Relaxed surfaces of KZr7Y14Ni14Si14Cl14 (P-3)

Miller indices refer to the conventional cell with roughly a = 10.4 Å, c = 15.0 Å. A slab's termination, or an adsorbate's site, needn't be the most stable one. Unless it was free, the lattice is the bulk crystal's, which may come from another functional.

A (21-30) slab (56 Cl, 4 K, 56 Ni, 56 Si, 56 Y and 28 Zr atoms), relaxed in r2SCAN+rVV10 with the first 98 atoms held:
256
Lattice="14.6625 0 0 0 27.6148 0 0 0 29.4251" pbc="T T F"
Si 5.562 7.608 12.204
Ni 8.931 7.609 12.176
Cl 12.578 7.608 12.193
Ni 5.732 20.301 12.347
Cl 2.085 20.286 12.355
Si 9.1 20.277 12.359
Y 3.765 5.342 12.515
Zr 7.332 5.347 12.473
Y 10.898 5.367 12.5
Ni 8.866 18.03 12.679
Cl 12.559 17.992 12.688
Si 5.617 18.058 12.675
Cl 2.085 3.102 12.843
Ni 5.732 3.087 12.834
Si 9.1 3.11 12.848
K 0 15.78 13.004
Y 3.89 15.78 13.004
Zr 7.331 15.78 13.004
Y 10.772 15.78 13.004
Si 5.562 0.835 13.16
Cl 12.578 0.843 13.166
Ni 8.931 0.858 13.175
Ni 5.797 13.53 13.33
Si 9.045 13.502 13.334
Cl 2.103 13.568 13.321
Y 3.765 26.192 13.508
Zr 7.331 26.212 13.535
Y 10.897 26.217 13.494
Si 5.562 11.283 13.649
Ni 8.931 11.258 13.662
Cl 12.578 11.274 13.654
Cl 2.085 23.952 13.815
Ni 5.732 23.951 13.833
Si 9.1 23.952 13.805
Y 3.765 9.038 13.984
Y 10.897 9.013 13.97
Zr 7.331 9.051 13.953
Si 5.561 21.697 14.143
Ni 8.93 21.697 14.143
Cl 12.57 21.697 14.143
Cl 2.103 6.75 14.347
Ni 5.797 6.761 14.31
Si 9.045 6.771 14.283
Y 3.765 19.45 14.459
Zr 7.332 19.483 14.484
Y 10.898 19.45 14.488
Si 5.617 4.493 14.613
Ni 8.866 4.511 14.635
Cl 12.559 4.538 14.663
Cl 2.103 17.16 14.762
Ni 5.797 17.186 14.79
Si 9.045 17.204 14.812
Y 3.765 2.247 14.937
Zr 7.331 2.214 14.941
Y 10.897 2.247 14.966
Si 5.617 14.926 15.142
Ni 8.866 14.936 15.116
Cl 12.559 14.948 15.078
Cl 2.093 0 15.282
Ni 5.732 0 15.282
Si 9.102 0 15.282
Y 10.898 12.66 15.441
Zr 7.332 12.646 15.472
Y 3.765 12.685 15.455
Si 5.562 25.36 15.62
Ni 8.931 25.361 15.593
Cl 12.578 25.36 15.61
Cl 2.085 10.424 15.771
Ni 5.732 10.439 15.763
Si 9.1 10.415 15.776
Y 3.765 23.095 15.931
Zr 7.332 23.1 15.89
Y 10.898 23.12 15.917
Cl 12.559 8.13 16.105
Si 5.617 8.195 16.091
Ni 8.866 8.168 16.096
Ni 5.732 20.839 16.25
Cl 2.085 20.854 16.26
Si 9.1 20.863 16.265
K 0 5.917 16.421
Y 3.89 5.917 16.421
Zr 7.331 5.917 16.421
Y 10.772 5.917 16.421
Si 5.562 18.587 16.577
Ni 8.931 18.61 16.591
Cl 12.578 18.596 16.582
Cl 2.103 3.705 16.737
Ni 5.797 3.667 16.746
Si 9.045 3.639 16.751
Y 3.765 16.33 16.925
Y 10.897 16.355 16.91
Zr 7.331 16.35 16.952
Si 5.562 1.42 17.066
Ni 8.931 1.396 17.079
Cl 12.578 1.411 17.071
Cl 2.085 14.089 17.232
Ni 5.732 14.089 17.249
Si 9.1 14.09 17.222
Si 5.611 24.139 7.677
Cl 12.316 24.178 7.885
Si 5.794 7.001 8.119
Cl 12.284 6.929 8.224
Ni 6.601 9.107 8.171
Y 3.861 22.003 8.247
Si 8.82 19.827 8.292
Zr 7.313 22.186 8.306
Ni 8.27 7.186 8.39
Y 10.818 21.926 8.39
Ni 6.448 19.675 8.533
Cl 2.222 19.924 8.501
Si 5.722 17.451 8.595
Y 3.969 4.862 8.719
Zr 7.372 4.869 8.655
Si 8.893 2.555 8.822
Cl 2.358 2.725 8.841
Y 10.792 4.798 8.784
Zr 7.35 15.217 8.8
Cl 12.331 17.259 8.786
Ni 8.094 17.668 8.829
Ni 6.527 2.436 9.052
Si 5.883 0.244 9.175
Si 8.953 12.969 9.233
Cl 12.431 0.154 9.3
Ni 8.214 0.386 9.33
Y 10.669 15.232 9.264
Y 4.032 15.282 9.25
Cl 2.353 13.217 9.358
Ni 6.622 12.897 9.533
Si 5.872 10.737 9.566
Zr 7.253 25.452 9.564
Y 4.034 25.653 9.564
Y 10.732 25.68 9.607
K 14.58 25.66 9.554
Ni 8.302 10.802 9.731
Cl 2.102 23.506 9.787
Cl 12.456 10.595 9.853
Y 10.88 8.446 9.998
Y 4.004 8.48 9.974
Ni 5.691 23.39 9.954
Si 9.087 23.398 9.959
Cl 12.566 21.012 10.197
Si 5.577 21.148 10.227
Cl 2.229 6.295 10.259
Zr 7.321 8.402 10.347
Ni 9.003 21.133 10.264
Ni 5.765 6.212 10.39
Si 9.103 6.222 10.39
Y 10.74 18.762 10.409
Y 3.884 18.88 10.404
Si 5.657 3.937 10.699
Ni 8.888 3.944 10.726
Cl 12.52 3.891 10.659
Ni 6.213 16.628 10.798
Si 8.859 16.636 10.813
Zr 7.334 19.061 10.758
Y 3.897 1.708 10.852
Cl 2.248 16.621 10.863
Y 10.803 1.645 10.963
Ni 8.472 14.353 11.122
Si 5.817 14.349 11.152
Cl 12.435 14.391 11.191
Cl 2.166 27.049 11.176
Zr 7.342 1.731 11.292
Y 3.932 12.167 11.313
Si 9.012 27.049 11.339
Y 10.812 12.079 11.385
Ni 5.817 27.042 11.36
Cl 12.524 24.815 11.631
Cl 2.254 9.91 11.669
Zr 7.358 11.973 11.75
Ni 8.874 24.815 11.707
Ni 5.642 9.886 11.811
Si 9.165 9.85 11.831
Si 5.61 24.781 11.752
Y 3.735 22.522 12.029
Zr 7.33 22.528 12.059
Y 10.907 22.519 12.059
Y 3.756 26.793 17.366
Zr 7.332 26.784 17.366
Y 10.927 26.79 17.396
Si 5.498 11.847 17.594
Ni 9.02 11.812 17.614
Zr 7.305 9.724 17.676
Ni 5.789 24.497 17.718
Si 9.052 24.531 17.674
Cl 12.409 11.788 17.756
Cl 2.139 24.497 17.794
Y 3.85 9.618 18.041
Y 10.73 9.53 18.112
Zr 7.32 19.966 18.133
Si 5.651 22.263 18.086
Ni 8.845 22.27 18.065
Cl 2.227 7.307 18.235
Cl 12.497 22.264 18.249
Ni 6.19 7.344 18.303
Si 8.845 7.348 18.273
Y 3.859 20.052 18.463
Si 5.803 5.061 18.612
Ni 8.45 5.069 18.627
Cl 12.415 5.076 18.562
Y 10.766 19.989 18.573
Zr 7.328 2.637 18.668
Ni 5.774 17.753 18.699
Si 9.005 17.76 18.726
Cl 2.143 17.807 18.766
Y 10.778 2.817 19.021
Y 3.923 2.935 19.016
Si 5.559 15.476 19.035
Ni 8.897 15.485 19.035
Zr 7.341 13.295 19.078
Si 9.085 0.549 19.198
Ni 5.659 0.564 19.161
Cl 2.097 0.686 19.228
Cl 12.433 15.402 19.166
Y 3.782 13.252 19.427
Y 10.659 13.217 19.451
Si 5.576 25.914 19.466
Ni 8.971 25.922 19.471
Cl 2.207 11.102 19.572
Cl 12.56 25.807 19.638
Ni 6.361 10.896 19.694
Y 3.93 23.632 19.818
Ni 8.04 8.8 19.892
Si 8.791 10.96 19.859
K 0.082 23.652 19.871
Y 10.628 23.659 19.862
Zr 7.409 23.861 19.861
Cl 12.31 8.48 20.067
Ni 6.449 21.311 20.096
Cl 2.232 21.543 20.126
Y 10.631 6.416 20.175
Y 3.993 6.465 20.162
Si 5.709 8.729 20.192
Si 8.779 21.454 20.25
Ni 8.135 19.261 20.374
Ni 6.568 4.029 20.597
Cl 2.332 4.439 20.639
Zr 7.313 6.481 20.625
Y 3.87 16.899 20.641
Cl 12.305 18.972 20.584
Si 5.769 19.142 20.603
Y 10.694 16.835 20.706
Si 8.94 4.246 20.83
Zr 7.291 16.829 20.77
Cl 12.441 1.774 20.924
Ni 8.215 2.022 20.892
Ni 6.392 14.511 21.035
Y 3.844 27.386 21.035
Si 5.842 1.87 21.133
Zr 7.35 27.126 21.12
Cl 2.378 14.768 21.201
Y 10.802 27.309 21.178
Ni 8.062 12.59 21.254
Si 8.869 14.696 21.306
Cl 2.346 25.134 21.54
Si 9.051 25.173 21.748

A (21-30) slab (56 Cl, 4 K, 56 Ni, 56 Si, 56 Y and 28 Zr atoms), relaxed in r2SCAN+rVV10 with the first 98 atoms held:
256
Lattice="14.6625 0 0 0 27.6148 0 0 0 29.3247" pbc="T T F"
Ni 8.931 7.609 12.126
Cl 12.578 7.608 12.143
Si 5.562 7.608 12.153
Cl 2.085 20.286 12.304
Ni 5.732 20.301 12.296
Si 9.1 20.277 12.309
Zr 7.332 5.347 12.423
Y 3.765 5.342 12.465
Y 10.898 5.367 12.45
Ni 8.866 18.03 12.629
Cl 12.559 17.992 12.638
Si 5.617 18.058 12.624
Cl 2.085 3.102 12.793
Ni 5.732 3.087 12.784
Si 9.1 3.11 12.798
K 0 15.78 12.954
Y 3.89 15.78 12.954
Zr 7.331 15.78 12.954
Y 10.772 15.78 12.954
Si 5.562 0.835 13.11
Cl 12.578 0.843 13.115
Ni 8.931 0.858 13.125
Ni 5.797 13.53 13.279
Si 9.045 13.502 13.284
Cl 2.103 13.568 13.27
Y 10.897 26.217 13.444
Y 3.765 26.192 13.458
Zr 7.331 26.212 13.485
Si 5.562 11.283 13.599
Ni 8.931 11.258 13.612
Cl 12.578 11.274 13.604
Cl 2.085 23.952 13.765
Ni 5.732 23.951 13.782
Si 9.1 23.952 13.755
Y 3.765 9.038 13.934
Y 10.897 9.013 13.92
Zr 7.331 9.051 13.903
Si 5.561 21.697 14.093
Ni 8.93 21.697 14.093
Cl 12.57 21.697 14.093
Si 9.045 6.771 14.233
Cl 2.103 6.75 14.297
Ni 5.797 6.761 14.259
Y 3.765 19.45 14.409
Zr 7.332 19.483 14.434
Y 10.898 19.45 14.438
Si 5.617 4.493 14.563
Ni 8.866 4.511 14.585
Cl 12.559 4.538 14.613
Cl 2.103 17.16 14.712
Ni 5.797 17.186 14.74
Si 9.045 17.204 14.762
Y 3.765 2.247 14.887
Zr 7.331 2.214 14.89
Y 10.897 2.247 14.916
Cl 12.559 14.948 15.028
Si 5.617 14.926 15.092
Ni 8.866 14.936 15.065
Cl 2.093 0 15.232
Ni 5.732 0 15.232
Si 9.102 0 15.232
Zr 7.332 12.646 15.422
Y 3.765 12.685 15.405
Y 10.898 12.66 15.391
Ni 8.931 25.361 15.542
Si 5.562 25.36 15.57
Cl 12.578 25.36 15.56
Cl 2.085 10.424 15.721
Ni 5.732 10.439 15.713
Si 9.1 10.415 15.726
Zr 7.332 23.1 15.84
Y 3.765 23.095 15.881
Y 10.898 23.12 15.866
Si 5.617 8.195 16.041
Ni 8.866 8.168 16.045
Cl 12.559 8.13 16.054
Ni 5.732 20.839 16.2
Cl 2.085 20.854 16.209
Si 9.1 20.863 16.215
K 0 5.917 16.371
Y 3.89 5.917 16.371
Zr 7.331 5.917 16.371
Y 10.772 5.917 16.371
Si 5.562 18.587 16.526
Ni 8.931 18.61 16.541
Cl 12.578 18.596 16.532
Si 9.045 3.639 16.7
Cl 2.103 3.705 16.687
Ni 5.797 3.667 16.696
Y 3.765 16.33 16.875
Zr 7.331 16.35 16.902
Y 10.897 16.355 16.86
Si 5.562 1.42 17.016
Ni 8.931 1.396 17.028
Cl 12.578 1.411 17.02
Cl 2.085 14.089 17.181
Ni 5.732 14.089 17.199
Si 9.1 14.09 17.171
Cl 12.341 24.158 7.838
Si 8.849 9.304 7.977
Si 5.875 7.016 8.074
Ni 6.603 9.177 8.057
Si 8.765 19.827 8.227
Y 3.949 21.781 8.209
Cl 12.374 6.825 8.277
Ni 8.285 7.175 8.286
Ni 6.305 19.713 8.446
Y 10.823 21.914 8.357
Zr 7.33 22.147 8.401
Zr 7.38 4.767 8.531
Si 5.707 17.468 8.527
Cl 2.137 19.911 8.539
Y 4.007 4.849 8.68
Y 10.748 4.767 8.725
Cl 12.316 17.275 8.743
Si 8.923 2.509 8.755
Cl 2.384 2.73 8.775
Zr 7.329 15.232 8.782
Ni 8.069 17.679 8.78
Ni 6.526 2.397 9.007
Si 5.907 0.185 9.059
Si 8.943 13 9.169
Y 10.661 15.245 9.22
Y 4.009 15.281 9.215
Cl 12.484 0.151 9.286
Ni 8.243 0.36 9.297
Cl 2.348 13.209 9.321
Si 5.861 10.757 9.531
Ni 8.314 10.811 9.498
Ni 6.607 12.913 9.51
Cl 2.162 23.506 9.546
Y 4.073 25.633 9.541
K 14.601 25.62 9.536
Y 10.78 25.686 9.557
Zr 7.283 25.464 9.728
Ni 5.657 23.429 9.761
Y 10.908 8.45 9.894
Y 4.003 8.482 9.949
Cl 12.503 10.6 9.871
Si 9.147 23.419 9.937
Cl 12.587 20.998 10.148
Cl 2.251 6.299 10.167
Si 5.565 21.157 10.228
Ni 8.965 21.156 10.207
Ni 5.816 6.21 10.314
Si 9.034 6.207 10.323
Zr 7.316 8.417 10.298
Y 10.722 18.792 10.363
Y 3.871 18.877 10.391
Si 5.699 3.93 10.647
Cl 12.498 3.898 10.62
Ni 8.827 3.919 10.657
Ni 6.148 16.652 10.748
Zr 7.319 19.089 10.684
Y 3.928 1.703 10.781
Cl 2.226 16.62 10.819
Si 8.841 16.649 10.769
Y 10.817 1.653 10.915
Ni 8.533 14.348 11.086
Si 5.805 14.368 11.113
Cl 12.44 14.399 11.136
Cl 2.186 27.029 11.11
Zr 7.354 1.696 11.243
Y 10.807 12.082 11.323
Y 3.925 12.175 11.289
Ni 5.779 27.031 11.306
Si 9.062 27.053 11.313
Cl 2.254 9.911 11.616
Cl 12.556 24.806 11.602
Zr 7.36 11.996 11.714
Si 5.552 24.75 11.71
Ni 8.944 24.82 11.676
Ni 5.679 9.886 11.754
Si 9.136 9.857 11.781
Y 3.712 22.51 11.975
Zr 7.338 22.536 12.004
Y 10.937 22.502 12.011
Y 3.725 26.811 17.314
Zr 7.324 26.776 17.32
Y 10.951 26.802 17.35
Si 5.527 11.841 17.544
Zr 7.303 9.701 17.611
Ni 8.983 11.811 17.57
Ni 5.719 24.492 17.649
Si 9.11 24.562 17.614
Cl 12.409 11.787 17.709
Cl 2.107 24.506 17.723
Y 10.738 9.523 18.036
Y 3.856 9.615 18.002
Si 5.6 22.259 18.012
Ni 8.884 22.281 18.018
Zr 7.309 20.001 18.082
Cl 2.223 7.298 18.189
Ni 6.129 7.35 18.239
Si 8.858 7.329 18.212
Cl 12.476 22.283 18.215
Y 3.846 20.044 18.41
Cl 12.437 5.078 18.506
Y 10.735 19.994 18.543
Zr 7.343 2.608 18.641
Si 5.822 5.049 18.556
Ni 8.515 5.045 18.577
Cl 2.165 17.8 18.704
Ni 5.835 17.778 18.668
Si 8.964 17.768 18.678
Y 10.792 2.82 18.934
Y 3.941 2.905 18.962
Zr 7.347 13.28 19.027
Si 5.628 15.49 19.001
Ni 8.847 15.488 19.011
Ni 5.697 0.541 19.117
Si 9.098 0.541 19.097
Cl 2.075 0.699 19.177
Cl 12.412 15.399 19.158
Y 3.755 13.248 19.431
Y 10.659 13.215 19.376
Si 5.516 25.893 19.388
Cl 2.16 11.098 19.453
Zr 7.379 23.848 19.597
Ni 9.005 25.883 19.563
Ni 8.055 8.784 19.815
Ni 6.349 10.887 19.826
Si 8.801 10.94 19.793
Y 3.882 23.626 19.768
K 0.061 23.692 19.789
Y 10.589 23.679 19.784
Cl 12.501 25.806 19.779
Cl 12.315 8.489 20.004
Ni 6.42 21.337 20.028
Cl 2.178 21.546 20.039
Y 10.653 6.416 20.11
Y 4.001 6.452 20.104
Si 5.719 8.697 20.156
Ni 8.137 19.3 20.318
Si 8.755 21.513 20.266
Ni 6.594 4.019 20.545
Zr 7.333 6.465 20.542
Cl 12.279 18.967 20.55
Cl 2.347 4.422 20.582
Y 10.655 16.848 20.645
Y 3.914 16.93 20.6
Si 5.74 19.189 20.57
Cl 12.525 1.786 20.786
Si 8.955 4.229 20.798
Zr 7.282 16.93 20.794
Ni 8.357 1.984 20.879
Zr 7.332 27.165 20.924
Ni 6.377 14.522 21.039
Cl 2.289 14.873 21.048
Y 3.839 27.398 20.967
Si 5.897 1.87 21.097
Y 10.714 27.531 21.115
Si 5.814 12.393 21.348
Ni 8.06 12.52 21.268
Si 8.787 14.681 21.251
Cl 2.322 25.154 21.487

A (10-10) slab (28 Cl, 2 K, 28 Ni, 28 Si, 28 Y and 14 Zr atoms), relaxed in r2SCAN+rVV10:
128
Lattice="10.4374 0 0 0 14.6625 0 0 0 33.2306" pbc="T T F"
Si 6.668 5.888 7.706
Zr 4.429 7.393 7.915
Ni 6.653 8.299 7.895
Cl 6.6 12.39 7.945
Y 4.588 4.121 8.406
Y 4.628 10.671 8.369
Si 2.314 8.992 8.472
Cl 2.605 2.363 8.604
Ni 2.204 6.67 8.864
Si 0.134 5.759 9.071
Cl 10.241 12.328 9.118
Ni 0.3 8.24 9.214
Zr 8.389 7.3 9.357
Y 8.149 10.696 9.435
Y 8.301 4.134 9.488
Cl 6.107 2.385 9.867
Ni 5.919 6.408 10.014
Si 5.957 8.839 9.959
Ni 3.739 8.363 10.335
Cl 3.698 12.366 10.319
Si 3.717 5.843 10.4
Y 1.56 3.858 10.642
Y 1.379 10.75 10.608
Cl 9.675 2.231 11.057
Zr 1.414 7.256 11.239
Si 9.63 9.004 11.227
Ni 9.695 5.698 11.328
Cl 7.402 12.401 11.553
Si 7.443 5.868 11.71
Ni 7.424 8.361 11.652
K 5.251 14.658 11.749
Y 5.245 10.695 12.022
Y 5.196 3.965 12.059
Cl 3.061 2.087 12.425
Zr 5.071 7.3 12.43
Si 2.945 9.12 12.545
Ni 2.965 5.578 12.597
Cl 0.734 12.561 12.819
Ni 0.702 9.024 12.969
Si 0.743 5.409 13.097
Y 8.951 10.876 13.295
Y 8.9 3.76 13.363
Zr 9.065 7.297 13.589
Cl 6.627 2.067 13.672
Si 6.748 9.07 13.831
Ni 6.679 5.665 13.869
Cl 4.542 12.643 14.055
Ni 4.475 9.032 14.25
Si 4.422 5.455 14.366
Y 2.233 11.031 14.596
Y 2.222 3.576 14.735
Zr 2.233 7.311 14.796
Cl 10.338 2.013 15.126
Si 0.04 9.176 15.123
Ni 10.408 5.592 15.196
Cl 8.253 12.639 15.433
Ni 8.238 8.977 15.523
Si 8.165 5.492 15.593
Y 6.021 10.998 15.897
Y 5.952 3.641 16.011
Zr 5.897 7.325 16.021
Si 3.738 9.218 16.369
Cl 3.719 1.939 16.461
Ni 3.685 5.595 16.452
Ni 1.534 9.067 16.779
Cl 1.499 12.723 16.769
Si 1.481 5.445 16.861
Zr 9.759 7.338 17.209
Y 9.705 11.021 17.22
Y 9.635 3.665 17.333
Si 7.491 9.17 17.638
Ni 7.418 5.685 17.708
Cl 7.403 2.023 17.798
Ni 5.248 9.07 18.035
Si 5.178 5.486 18.107
Cl 5.318 12.65 18.105
Zr 2.985 7.352 18.434
Y 2.997 11.086 18.496
Y 2.986 3.632 18.634
Si 0.797 9.207 18.864
Ni 0.744 5.63 18.98
Cl 0.677 2.019 19.176
Si 8.908 5.593 19.399
Ni 8.977 8.998 19.361
Zr 6.591 7.366 19.641
Cl 9.029 12.595 19.558
Y 6.705 3.787 19.935
Y 6.757 10.903 19.868
Si 4.476 9.254 20.134
Ni 4.517 5.639 20.262
Cl 4.485 2.101 20.411
Ni 2.254 9.085 20.634
Si 2.274 5.543 20.685
Zr 0.148 7.362 20.8
Cl 2.158 12.576 20.806
Y 10.411 3.967 21.209
Y 0.022 10.698 21.171
K 10.405 0.004 21.482
Si 8.213 8.795 21.52
Ni 8.232 6.302 21.578
Cl 8.254 2.261 21.678
Ni 5.961 8.965 21.903
Si 6.026 5.658 22.004
Zr 3.805 7.407 21.991
Cl 5.981 12.431 22.173
Y 3.84 3.913 22.623
Y 3.658 10.805 22.589
Si 1.501 8.819 22.83
Cl 1.521 2.297 22.911
Ni 1.48 6.299 22.896
Ni 9.737 8.254 23.217
Si 9.699 5.823 23.272
Cl 9.549 12.278 23.363
Y 7.355 10.529 23.742
Y 7.507 3.967 23.796
Zr 7.267 7.363 23.873
Ni 4.919 6.422 24.016
Cl 5.415 2.334 24.112
Si 5.084 8.903 24.16
Ni 3.015 7.993 24.366
Cl 2.614 12.3 24.626
Si 2.905 5.67 24.759
Y 0.63 10.542 24.825
Y 0.59 3.991 24.862
Cl 9.056 2.273 25.286
Ni 9.003 6.364 25.336
Zr 0.79 7.269 25.316
Si 8.988 8.775 25.525

A (10-10) slab (42 Cl, 3 K, 42 Ni, 42 Si, 42 Y and 21 Zr atoms), relaxed in r2SCAN+rVV10:
192
Lattice="10.4374 0 0 0 14.6625 0 0 0 42.2696" pbc="T T F"
Si 6.684 5.935 7.676
Zr 4.445 7.438 7.89
Ni 6.671 8.347 7.866
Cl 6.618 12.439 7.933
Y 4.645 10.716 8.344
Y 4.608 4.164 8.379
Si 2.333 9.035 8.459
Cl 2.625 2.402 8.57
Ni 2.226 6.706 8.843
Si 0.15 5.804 9.034
Cl 10.26 12.376 9.116
Ni 0.315 8.283 9.191
Zr 8.402 7.34 9.337
Y 8.316 4.173 9.449
Y 8.167 10.738 9.414
Cl 6.123 2.417 9.833
Si 5.973 8.882 9.931
Ni 5.934 6.452 9.987
Ni 3.76 8.399 10.312
Cl 3.715 12.41 10.3
Si 3.736 5.879 10.38
Y 1.572 3.895 10.603
Y 1.403 10.79 10.591
Cl 9.688 2.259 11.006
Zr 1.43 7.293 11.214
Si 9.65 9.044 11.208
Ni 9.704 5.735 11.286
Cl 7.426 12.445 11.54
Ni 7.442 8.405 11.619
K 5.261 0.031 11.736
Si 7.45 5.888 11.68
Y 5.202 3.98 12.029
Y 5.266 10.741 11.992
Cl 3.059 2.117 12.406
Zr 5.096 7.331 12.417
Si 2.969 9.157 12.52
Ni 2.977 5.612 12.569
Cl 0.773 12.601 12.835
Ni 0.727 9.068 12.946
Si 0.747 5.428 13.053
Y 8.905 3.764 13.318
Y 8.983 10.924 13.285
Zr 9.063 7.325 13.556
Cl 6.625 2.087 13.665
Ni 6.679 5.655 13.825
Si 6.772 9.127 13.793
Cl 4.566 12.677 14.056
Ni 4.504 9.08 14.216
Si 4.433 5.464 14.339
Y 2.267 11.056 14.606
Y 2.214 3.601 14.731
Zr 2.235 7.334 14.713
Cl 10.337 2.033 15.09
Ni 10.406 5.613 15.145
Si 0.067 9.193 15.099
Si 8.158 5.487 15.534
Ni 8.258 9.014 15.484
Cl 8.294 12.632 15.47
Zr 5.961 7.341 15.929
Y 6.036 11.016 15.9
Y 5.94 3.658 16.044
Si 3.769 9.197 16.317
Ni 3.704 5.648 16.43
Cl 3.708 2.01 16.494
Si 1.466 5.494 16.811
Ni 1.538 9.069 16.798
Cl 1.557 12.623 16.88
Zr 9.683 7.33 17.098
Y 9.663 3.717 17.299
Y 9.741 10.96 17.252
Si 7.496 9.175 17.588
Ni 7.462 5.691 17.677
Cl 7.446 2.057 17.79
Si 5.222 5.576 18.11
Ni 5.245 8.984 18.068
Cl 5.241 12.539 18.144
Zr 3.001 7.361 18.277
Y 3.003 3.846 18.616
Y 3.024 10.834 18.568
Si 0.76 8.956 18.921
Ni 0.776 5.982 18.97
Cl 0.776 2.148 19.067
Si 8.979 5.608 19.375
Ni 8.958 8.939 19.376
Cl 8.96 12.534 19.48
Zr 6.812 7.37 19.582
Y 6.694 10.79 19.849
Y 6.735 3.899 19.877
Si 4.481 8.88 20.249
Cl 4.518 2.247 20.316
Ni 4.49 6.31 20.296
Si 2.288 5.753 20.701
Ni 2.259 8.554 20.693
Cl 2.162 12.442 20.705
K 0 0 21.135
Y 0.039 3.968 21.119
Zr 0 7.331 21.135
Y 10.398 10.695 21.15
Cl 8.276 2.221 21.565
Ni 8.179 6.108 21.577
Si 8.15 8.909 21.568
Si 5.956 5.782 22.02
Ni 5.948 8.353 21.973
Cl 5.92 12.416 21.953
Y 3.743 3.873 22.421
Y 3.702 10.764 22.393
Zr 3.625 7.292 22.688
Cl 1.477 2.128 22.79
Ni 1.48 5.724 22.893
Si 1.459 9.055 22.894
Cl 9.661 12.515 23.202
Si 9.677 5.707 23.348
Ni 9.661 8.68 23.3
Y 7.414 3.828 23.702
Y 7.434 10.817 23.654
Zr 7.437 7.301 23.992
Cl 5.196 2.123 24.125
Ni 5.193 5.678 24.202
Si 5.215 9.086 24.16
Cl 2.992 12.606 24.48
Ni 2.975 8.972 24.593
Si 2.941 5.488 24.682
Y 0.697 3.702 25.017
Y 0.775 10.945 24.971
Zr 0.754 7.332 25.172
Cl 8.88 2.04 25.389
Ni 8.899 5.594 25.472
Si 8.971 9.168 25.459
Ni 6.733 9.015 25.839
Cl 6.729 12.653 25.775
Si 6.669 5.465 25.953
Y 4.498 11.004 26.226
Zr 4.476 7.322 26.341
Y 4.401 3.646 26.37
Si 2.28 9.176 26.735
Cl 2.143 2.03 26.8
Ni 2.179 5.648 26.786
Ni 0.032 9.049 27.125
Si 10.37 5.47 27.17
Cl 0.1 12.629 27.179
Y 8.223 11.062 27.539
Zr 8.203 7.329 27.557
Y 8.171 3.607 27.664
Si 6.004 9.198 27.931
Ni 5.934 5.583 28.053
Cl 5.872 1.986 28.213
Ni 3.758 9.008 28.444
Si 3.665 5.535 28.477
Cl 3.812 12.575 28.604
Zr 1.374 7.337 28.713
Y 1.454 3.739 28.985
Y 1.533 10.899 28.951
Si 9.69 9.235 29.217
Ni 9.711 5.595 29.324
Cl 9.664 2.061 29.435
Si 7.468 5.506 29.749
Ni 7.461 9.051 29.7
Zr 5.341 7.332 29.852
Cl 7.379 12.545 29.864
Y 5.236 10.682 30.241
Y 5.172 3.921 30.278
K 5.177 14.631 30.534
Si 2.988 8.774 30.589
Cl 3.011 2.218 30.73
Ni 2.996 6.258 30.65
Ni 0.734 8.927 30.984
Si 0.787 5.619 31.062
Zr 9.008 7.37 31.056
Cl 0.75 12.403 31.263
Y 9.034 3.872 31.678
Y 8.866 10.768 31.667
Si 6.701 8.783 31.89
Cl 6.722 2.253 31.969
Ni 6.677 6.263 31.958
Si 4.464 5.781 32.338
Ni 4.503 8.211 32.283
Cl 4.314 12.245 32.437
Y 2.121 10.49 32.821
Y 2.27 3.925 32.855
Zr 2.035 7.323 32.933
Ni 10.122 6.38 33.079
Cl 0.177 2.287 33.153
Si 10.288 8.859 33.235
Ni 8.211 7.957 33.426
Cl 7.812 12.26 33.7
Si 8.105 5.628 33.81
Y 5.793 3.946 33.925
Y 5.83 10.499 33.891
Cl 3.819 2.224 34.337
Ni 3.766 6.315 34.404
Zr 5.992 7.224 34.38
Si 3.753 8.727 34.594
